Relaxed point defects in CsDySSe (R3m)

Each is one defect in a periodic cell, named by the atoms that it adds and removes. Nearby atoms may have rearranged, and its site needn't be the most stable one. Unless it was free, the lattice is the bulk crystal's, which may come from another functional.

Dy in place of one S atom (Cs12Dy13S11Se12, charge +4, atomic moments summing to 0.9 μB), loosely relaxed in r2SCAN+rVV10:
48
Lattice="-8.2473 2.3808 -8.169 -2.0618 -8.3327 -8.169 -10.3091 1.1904 8.169" pbc="T T T"
Se -8.553 -4.861 -13.253
Dy -9.855 -2.713 -12.215
Dy -11.306 -5.363 -12.003
S -12.132 -2.683 -10.885
S -6.127 -6 -10.6
S -8.017 -2.137 -10.54
Cs -14.529 -1.343 -8.277
Cs -16.467 -4.773 -8.184
Cs -8.191 -4.745 -8.116
Cs -10.233 -1.145 -8.12
Cs -8.201 2.28 -8.145
Cs -12.392 -4.613 -7.988
Se -4.261 -6.979 -5.954
Se -12.678 -0.306 -5.741
Se -8.248 -7.197 -5.605
Se -6.186 -3.493 -5.556
Se -14.577 -3.669 -5.51
Se -10.269 -3.503 -5.53
Se -8.338 0.321 -5.079
Dy -6.215 -5.929 -4.127
Dy -14.528 1.128 -4.076
Dy -10.239 -5.927 -3.979
Dy -4.083 -2.387 -3.99
Dy -10.84 0.377 -4.012
Dy -14.366 -6.011 -3.878
Dy -12.505 -2.661 -3.929
Dy -8.23 -2.463 -3.858
Dy -5.83 0.993 -3.898
Dy -16.44 -2.389 -3.808
S -11.89 2.412 -2.717
S -8.176 -4.831 -2.574
S -14.382 -1.136 -2.558
S -12.349 -4.896 -2.487
S -6.126 -1.272 -2.52
S -2.032 -1.266 -2.531
S -16.346 2.441 -2.538
S -10.419 -1.55 -2.374
Cs -14.343 -3.34 -0.054
Cs -12.346 0.231 -0.118
Cs -4.181 -0.17 -0.022
Cs -8.308 -0.113 0.037
Cs -10.337 -3.858 0.095
Cs -16.43 0.12 0.096
Se -12.265 -1.955 2.409
Se -8.325 -2.466 2.625
Se -14.34 1.165 2.601
Se -10.248 1.299 2.591
Dy -10.15 -0.938 4.237

Dy in place of one Se atom (Cs12Dy13S12Se11, charge +1, atomic moments summing to 1.2 μB), relaxed in r2SCAN+rVV10:
48
Lattice="-8.2473 2.3808 -8.169 -2.0618 -8.3327 -8.169 -10.3091 1.1904 8.169" pbc="T T T"
Dy -10.301 -3.529 -12.091
S -12.362 -2.379 -10.714
S -8.263 -2.343 -10.715
S -10.388 -5.892 -10.574
S -6.104 -5.901 -10.521
Cs -16.264 -4.739 -8.504
Cs -10.278 -1.128 -8.169
Cs -12.397 -4.696 -8.134
Cs -8.257 -4.679 -8.107
Cs -14.433 -1.257 -8.116
Dy -18.511 -4.936 -6.075
Se -8.237 -7.122 -5.592
Se -4.009 -7.14 -5.586
Se -14.582 -3.573 -5.559
Se -10.321 -3.501 -5.576
Se -6.175 -3.504 -5.58
Se -12.358 0.014 -5.568
Se -8.083 0.185 -5.474
Dy -10.313 -5.918 -4.008
Dy -6.146 -5.926 -4.035
Dy -8.248 -2.369 -3.957
Dy -4.121 -2.409 -3.957
Dy -12.39 -2.345 -3.979
Dy -14.454 1.2 -4.009
Dy -10.299 1.224 -3.955
Dy -14.448 -5.884 -3.939
Dy -16.511 -2.357 -3.864
Dy -6.184 1.111 -3.299
S -12.359 -4.708 -2.587
S -8.222 -4.737 -2.618
S -10.318 -1.16 -2.577
S -2.11 -1.165 -2.607
S -16.496 2.425 -2.575
S -12.347 2.396 -2.629
S -14.438 -1.161 -2.548
S -6.181 -1.377 -2.394
Cs -16.504 -0.001 -0.074
Cs -14.343 -3.51 0.031
Cs -10.282 -3.531 -0.034
Cs -12.416 0.044 0.006
Cs -8.319 -0.037 0.077
Cs -4.094 -0.017 0.079
Se -12.362 -2.355 2.608
Se -8.276 -2.417 2.624
Se -10.359 1.242 2.602
Se -14.587 1.363 2.712
Dy -10.319 -1.157 4.174
Cs -10.526 1.233 7.89

Dy in place of one Se atom (Cs12Dy13S12Se11, charge +3, atomic moments summing to 1.3 μB), loosely relaxed in r2SCAN+rVV10:
48
Lattice="-8.2473 2.3808 -8.169 -2.0618 -8.3327 -8.169 -10.3091 1.1904 8.169" pbc="T T T"
Dy -10.411 -3.531 -12.077
S -6.424 -5.816 -11.022
S -10.385 -5.915 -10.68
S -12.395 -2.406 -10.721
S -8.335 -2.325 -10.696
Cs -16.379 -4.87 -8.628
Cs -4.186 -4.755 -8.172
Cs -12.424 -4.742 -8.159
Cs -8.287 -4.718 -8.176
Cs -10.345 -1.152 -8.153
Cs -14.469 -1.263 -8.144
Cs -6.243 -1.137 -8.142
Se -8.283 -7.098 -5.623
Se -4.068 -7.122 -5.605
Se -10.375 -3.553 -5.581
Se -6.2 -3.531 -5.601
Se -12.393 0 -5.594
Dy -17.108 -4.406 -5.527
Se -14.564 -3.504 -5.506
Se -8.231 0.013 -5.543
Dy -6.195 -5.928 -4.067
Dy -14.409 1.274 -4.056
Dy -10.345 -5.939 -4.007
Dy -8.309 -2.461 -3.991
Dy -10.331 1.202 -4.009
Dy -14.338 -5.989 -3.864
Dy -4.16 -2.45 -3.95
Dy -12.321 -2.312 -3.929
Dy -16.366 -1.975 -3.599
Dy -6.468 0.865 -3.604
S -8.278 -4.794 -2.593
S -10.302 -1.175 -2.556
S -16.519 2.391 -2.603
S -12.35 2.414 -2.648
S -12.405 -4.722 -2.532
S -2.122 -1.168 -2.548
S -6.231 -1.407 -2.414
S -14.276 -1.021 -2.427
Cs -10.335 -3.559 -0.035
Cs -4.137 0.048 0.004
Cs -12.33 0.055 0.045
Cs -8.335 -0.019 0.06
Se -12.406 -2.405 2.612
Se -8.292 -2.407 2.627
Se -10.382 1.229 2.616
Se -14.563 1.26 2.659
Dy -10.362 -1.164 4.192
Cs -10.306 1.186 8.134

Dy in place of one Se atom (Cs12Dy13S12Se11, charge +5), loosely relaxed in r2SCAN+rVV10:
48
Lattice="-8.2473 2.3808 -8.169 -2.0618 -8.3327 -8.169 -10.3091 1.1904 8.169" pbc="T T T"
Dy -10.541 -3.482 -11.962
S -6.557 -5.794 -11.101
S -8.301 -2.405 -10.761
S -10.383 -5.916 -10.685
S -12.481 -2.377 -10.675
Cs -16.411 -4.848 -8.669
Cs -12.447 -4.773 -8.164
Cs -4.178 -4.751 -8.18
Cs -8.292 -4.718 -8.168
Cs -6.237 -1.152 -8.183
Cs -10.29 -1.149 -8.159
Cs -14.469 -1.297 -8.12
Se -8.284 -7.112 -5.665
Se -4.02 -7.1 -5.613
Se -10.383 -3.554 -5.616
Se -6.185 -3.526 -5.619
Se -12.382 -0.007 -5.617
Se -8.114 0.152 -5.569
Dy -17.072 -4.558 -5.465
Se -14.656 -3.565 -5.539
Dy -6.227 -5.946 -4.102
Dy -14.398 1.29 -4.084
Dy -10.328 -5.956 -4.046
Dy -8.303 -2.49 -4.044
Dy -12.255 -2.288 -3.951
Dy -10.346 1.233 -4.042
Dy -14.268 -6.061 -3.898
Dy -4.156 -2.489 -3.949
Dy -16.273 -1.93 -3.58
Dy -6.542 0.748 -3.464
S -12.36 2.413 -2.666
S -8.283 -4.783 -2.637
S -12.414 -4.712 -2.591
S -10.262 -1.152 -2.612
S -2.127 -1.191 -2.571
S -16.526 2.366 -2.643
S -6.247 -1.499 -2.393
S -14.238 -1.004 -2.439
Cs -10.339 -3.513 -0.128
Cs -12.312 0.038 0.024
Cs -4.123 0.037 0.004
Cs -8.335 -0.049 0.072
Se -12.402 -2.467 2.609
Se -8.307 -2.495 2.607
Se -14.544 1.236 2.635
Se -10.369 1.186 2.595
Dy -10.364 -1.21 4.175
Cs -10.342 1.198 8.025

Dy in place of one Se atom (Cs12Dy13S12Se11, charge -1, atomic moments summing to 1.3 μB), loosely relaxed in r2SCAN+rVV10:
48
Lattice="-8.2473 2.3808 -8.169 -2.0618 -8.3327 -8.169 -10.3091 1.1904 8.169" pbc="T T T"
Dy -10.254 -3.598 -12.13
S -6.328 -5.875 -10.879
S -12.358 -2.397 -10.72
S -10.429 -5.964 -10.632
S -8.318 -2.244 -10.615
Cs -16.251 -4.95 -8.577
Cs -4.144 -4.751 -8.178
Cs -12.402 -4.714 -8.174
Cs -8.292 -4.704 -8.179
Cs -10.376 -1.135 -8.171
Cs -14.521 -1.291 -8.143
Dy -17.357 -4.24 -5.743
Se -8.275 -7.107 -5.623
Se -4.069 -7.146 -5.589
Se -10.366 -3.546 -5.587
Se -6.203 -3.545 -5.587
Se -12.42 0.002 -5.623
Se -14.562 -3.515 -5.477
Se -8.262 -0.028 -5.54
Dy -10.345 -5.935 -3.976
Dy -6.146 -5.933 -4.036
Dy -8.3 -2.432 -3.961
Dy -4.134 -2.394 -3.967
Dy -12.409 -2.349 -3.954
Dy -14.434 1.243 -4.032
Dy -10.337 1.161 -4.001
Dy -14.448 -5.937 -3.932
Dy -6.408 0.97 -3.68
Dy -16.445 -2.095 -3.631
S -12.323 2.373 -2.67
S -8.247 -4.793 -2.59
S -10.332 -1.202 -2.551
S -16.507 2.406 -2.576
S -12.395 -4.73 -2.527
S -2.111 -1.16 -2.543
S -6.217 -1.352 -2.395
S -14.324 -1.036 -2.401
Cs -10.32 -3.564 -0.008
Cs -12.314 0.024 0.026
Cs -8.316 -0.045 0.041
Cs -0.044 -0.034 -0.031
Cs -16.521 0.118 0.025
Cs -4.132 0.05 -0.016
Se -12.382 -2.39 2.584
Se -8.302 -2.389 2.648
Se -10.371 1.24 2.604
Se -14.553 1.275 2.664
Dy -10.372 -1.143 4.219

Dy in place of one Se atom (Cs12Dy13S12Se11, charge +2, atomic moments summing to 1 μB), loosely relaxed in r2SCAN+rVV10:
48
Lattice="-8.2473 2.3808 -8.169 -2.0618 -8.3327 -8.169 -10.3091 1.1904 8.169" pbc="T T T"
Dy -10.333 -3.562 -12.113
S -6.366 -5.848 -10.938
S -12.368 -2.418 -10.745
S -8.337 -2.295 -10.653
S -10.414 -5.926 -10.649
Cs -16.307 -4.886 -8.617
Cs -4.168 -4.765 -8.179
Cs -12.43 -4.727 -8.159
Cs -8.288 -4.714 -8.168
Cs -10.349 -1.144 -8.155
Cs -14.488 -1.276 -8.147
Cs -6.222 -1.098 -8.132
Se -8.279 -7.106 -5.63
Se -4.061 -7.129 -5.602
Dy -17.228 -4.353 -5.605
Se -10.376 -3.554 -5.587
Se -6.188 -3.529 -5.598
Se -12.405 -0.01 -5.609
Se -14.585 -3.508 -5.5
Se -8.223 0.008 -5.526
Dy -6.177 -5.936 -4.067
Dy -14.415 1.26 -4.055
Dy -10.336 -5.934 -4.002
Dy -8.308 -2.449 -3.984
Dy -4.146 -2.431 -3.952
Dy -10.33 1.184 -4.018
Dy -14.406 -5.961 -3.883
Dy -12.346 -2.329 -3.941
Dy -16.413 -2.019 -3.586
Dy -6.448 0.919 -3.58
S -12.332 2.395 -2.669
S -8.26 -4.794 -2.598
S -12.407 -4.73 -2.552
S -10.315 -1.179 -2.562
S -2.119 -1.165 -2.552
S -16.509 2.399 -2.603
S -6.228 -1.407 -2.418
S -14.288 -1.034 -2.436
Cs -10.337 -3.548 -0.037
Cs -12.341 0.047 0.044
Cs -4.129 0.046 -0.005
Cs -0.027 -0.014 -0.041
Cs -8.338 -0.034 0.061
Se -12.397 -2.401 2.612
Se -8.293 -2.401 2.646
Se -10.381 1.239 2.619
Se -14.569 1.271 2.669
Dy -10.362 -1.149 4.198

Dy in place of one Se atom (Cs12Dy13S12Se11, charge +4, atomic moments summing to 0.4 μB), loosely relaxed in r2SCAN+rVV10:
48
Lattice="-8.2473 2.3808 -8.169 -2.0618 -8.3327 -8.169 -10.3091 1.1904 8.169" pbc="T T T"
Dy -10.434 -3.538 -12.083
S -6.479 -5.803 -11.075
S -10.383 -5.938 -10.702
S -12.404 -2.417 -10.728
S -8.314 -2.353 -10.731
Cs -16.424 -4.845 -8.652
Cs -12.431 -4.764 -8.188
Cs -4.183 -4.758 -8.176
Cs -8.303 -4.716 -8.177
Cs -14.467 -1.268 -8.164
Cs -10.341 -1.164 -8.169
Cs -6.259 -1.144 -8.164
Se -8.283 -7.104 -5.65
Se -4.067 -7.134 -5.616
Se -10.393 -3.559 -5.606
Se -6.197 -3.535 -5.612
Se -12.4 -0.015 -5.608
Se -8.228 0.012 -5.562
Dy -16.974 -4.519 -5.468
Se -14.555 -3.514 -5.539
Dy -6.204 -5.939 -4.088
Dy -14.406 1.289 -4.081
Dy -10.328 -5.943 -4.029
Dy -8.324 -2.491 -4.018
Dy -4.154 -2.496 -3.957
Dy -10.356 1.197 -4.027
Dy -14.271 -6.046 -3.874
Dy -12.286 -2.308 -3.937
Dy -16.335 -1.914 -3.621
Dy -6.534 0.796 -3.599
S -12.363 2.408 -2.66
S -8.274 -4.798 -2.614
S -12.407 -4.727 -2.556
S -10.299 -1.182 -2.571
S -2.127 -1.185 -2.561
S -16.526 2.381 -2.636
S -6.25 -1.421 -2.426
S -14.292 -1.016 -2.439
Cs -12.351 -7.141 -0.04
Cs -10.332 -3.588 -0.045
Cs -12.328 0.036 0.022
Cs -8.338 -0.031 0.046
Cs -4.135 0.034 -0.003
Se -12.408 -2.423 2.598
Se -8.291 -2.418 2.601
Se -14.558 1.218 2.619
Se -10.369 1.208 2.596
Dy -10.368 -1.18 4.177

Dy in place of one Cs atom (Cs11Dy13S12Se12, charge +2), loosely relaxed in r2SCAN+rVV10:
48
Lattice="-8.2473 2.3808 -8.169 -2.0618 -8.3327 -8.169 -10.3091 1.1904 8.169" pbc="T T T"
Dy -10.308 -5.953 -15.343
Dy -10.306 -3.503 -12.084
S -10.31 -5.954 -10.799
S -6.222 -5.912 -10.767
S -12.393 -2.422 -10.78
S -8.231 -2.434 -10.765
Cs -16.394 -4.786 -8.229
Cs -12.359 -4.782 -8.174
Cs -8.269 -4.775 -8.184
Cs -10.367 -1.278 -8.234
Cs -14.419 -1.184 -8.167
Se -4.022 -7.208 -5.755
Se -18.664 -3.635 -5.762
Se -8.252 0.118 -5.757
Se -8.262 -7.139 -5.561
Se -14.426 -3.588 -5.562
Se -10.31 -3.59 -5.563
Se -6.181 -3.571 -5.586
Se -12.364 0.001 -5.566
Dy -6.256 -5.915 -3.987
Dy -8.25 -2.462 -3.988
Dy -12.357 -2.413 -3.979
Dy -4.099 -2.367 -3.98
Dy -16.4 -2.326 -3.975
Dy -14.452 1.213 -3.98
Dy -14.416 -5.969 -3.924
Dy -10.356 -5.98 -3.922
Dy -10.371 1.152 -3.919
Dy -6.123 1.156 -3.916
S -8.228 -4.751 -2.561
S -14.416 -1.183 -2.576
S -10.263 -1.181 -2.606
S -6.233 -1.19 -2.61
S -12.34 2.413 -2.607
S -12.373 -4.798 -2.451
S -2.041 -1.181 -2.451
S -16.525 2.397 -2.451
Cs -14.461 -3.499 -0.072
Cs -10.276 -3.473 -0.06
Cs -16.443 -0.063 -0.074
Cs -4.226 -0.011 -0.066
Cs -12.356 0.008 0.003
Cs -8.258 0.02 -0.004
Se -12.365 -2.382 2.606
Se -8.257 -2.369 2.604
Se -14.429 1.194 2.605
Se -10.315 1.185 2.629
Dy -10.312 -1.17 4.244

Dy in place of one Cs atom (Cs11Dy13S12Se12, charge +1, atomic moments summing to 0.5 μB), loosely relaxed in r2SCAN+rVV10:
48
Lattice="-8.2473 2.3808 -8.169 -2.0618 -8.3327 -8.169 -10.3091 1.1904 8.169" pbc="T T T"
Dy -10.305 -5.949 -15.315
Dy -10.315 -3.524 -12.121
S -10.299 -5.948 -10.784
S -12.386 -2.4 -10.773
S -6.223 -5.926 -10.745
S -8.242 -2.427 -10.744
Cs -16.416 -4.784 -8.228
Cs -12.353 -4.767 -8.181
Cs -8.273 -4.779 -8.197
Cs -10.34 -1.248 -8.234
Se -4.058 -7.219 -5.718
Se -18.621 -3.61 -5.72
Se -8.28 0.098 -5.721
Se -8.265 -7.132 -5.564
Se -14.426 -3.585 -5.573
Se -10.305 -3.595 -5.563
Se -6.189 -3.576 -5.591
Se -12.369 -0.004 -5.565
Dy -6.229 -5.931 -3.995
Dy -16.439 -2.351 -3.983
Dy -12.363 -2.409 -3.981
Dy -8.249 -2.434 -3.994
Dy -4.103 -2.371 -3.977
Dy -14.447 1.209 -3.983
Dy -14.418 -5.964 -3.931
Dy -10.35 -5.978 -3.931
Dy -10.368 1.156 -3.912
Dy -6.141 1.158 -3.948
S -8.221 -4.747 -2.561
S -14.43 -1.189 -2.581
S -10.274 -1.184 -2.585
S -6.211 -1.194 -2.604
S -12.348 2.407 -2.582
S -12.37 -4.79 -2.472
S -2.037 -1.176 -2.469
S -16.515 2.393 -2.474
Cs -14.449 -3.531 -0.069
Cs -10.285 -3.493 -0.061
Cs -16.47 -0.033 -0.069
Cs -4.185 -0.005 -0.064
Cs -6.167 -3.561 -0.004
Cs -12.366 0 -0.002
Cs -8.243 0.02 -0.011
Se -12.363 -2.377 2.598
Se -8.255 -2.373 2.597
Se -14.423 1.192 2.599
Se -10.317 1.184 2.612
Dy -10.312 -1.174 4.239
